Relaxed crystal structures

Rb2MnSe2 (Ibam), relaxed in PBE:
{"group": "Ibam", "cell": {"a": 7.445, "b": 13.876, "c": 6.473}, "sites": [["Rb", "8j", 0.1656, 0.354, 0], ["Mn", "4a", 0, 0, 0.25], ["Se", "8j", 0.1848, 0.1004, 0]]}

Rb2MnS2 (Ibam), relaxed in PBE:
{"group": "Ibam", "cell": {"a": 7.246, "b": 13.283, "c": 6.157}, "sites": [["Rb", "8j", 0.1599, 0.3524, 0], ["Mn", "4a", 0, 0, 0.25], ["S", "8j", 0.1811, 0.0978, 0]]}

Rb2CoS2 (Ibam), relaxed in PBE:
{"group": "Ibam", "cell": {"a": 7.029, "b": 13.197, "c": 6.168}, "sites": [["Rb", "8j", 0.1656, 0.353, 0], ["Co", "4a", 0, 0, 0.25], ["S", "8j", 0.1692, 0.0942, 0]]}

Na2MnS2 (Ibam), relaxed in PBE:
{"group": "Ibam", "cell": {"a": 6.513, "b": 11.416, "c": 5.671}, "sites": [["Na", "8j", 0.1503, 0.355, 0], ["Mn", "4a", 0, 0, 0.25], ["S", "8j", 0.2136, 0.1112, 0]]}

K2MnO2 (Ibam), relaxed in PBE:
{"group": "Ibam", "cell": {"a": 6.39, "b": 10.479, "c": 5.231}, "sites": [["K", "8j", 0.1344, 0.3469, 0], ["Mn", "4a", 0, 0, 0.25], ["O", "8j", 0.1902, 0.0959, 0]]}

Li2MnS2 (Ibam), relaxed in PBE:
{"group": "Ibam", "cell": {"a": 6.122, "b": 10.027, "c": 5.444}, "sites": [["Li", "8j", 0.1392, 0.3616, 0], ["Mn", "4a", 0, 0, 0.25], ["S", "8j", 0.2369, 0.1208, 0]]}

Sr2MnP2 (Ibam), relaxed in PBE:
{"group": "Ibam", "cell": {"a": 6.609, "b": 12.48, "c": 6.04}, "sites": [["Sr", "8j", 0.1821, 0.3569, 0], ["Mn", "4a", 0, 0, 0.25], ["P", "8j", 0.2048, 0.1069, 0]]}

Ca2MnP2 (Ibam), relaxed in PBE:
{"group": "Ibam", "cell": {"a": 6.357, "b": 11.827, "c": 5.792}, "sites": [["Ca", "8j", 0.1798, 0.3569, 0], ["Mn", "4a", 0, 0, 0.25], ["P", "8j", 0.2159, 0.1104, 0]]}
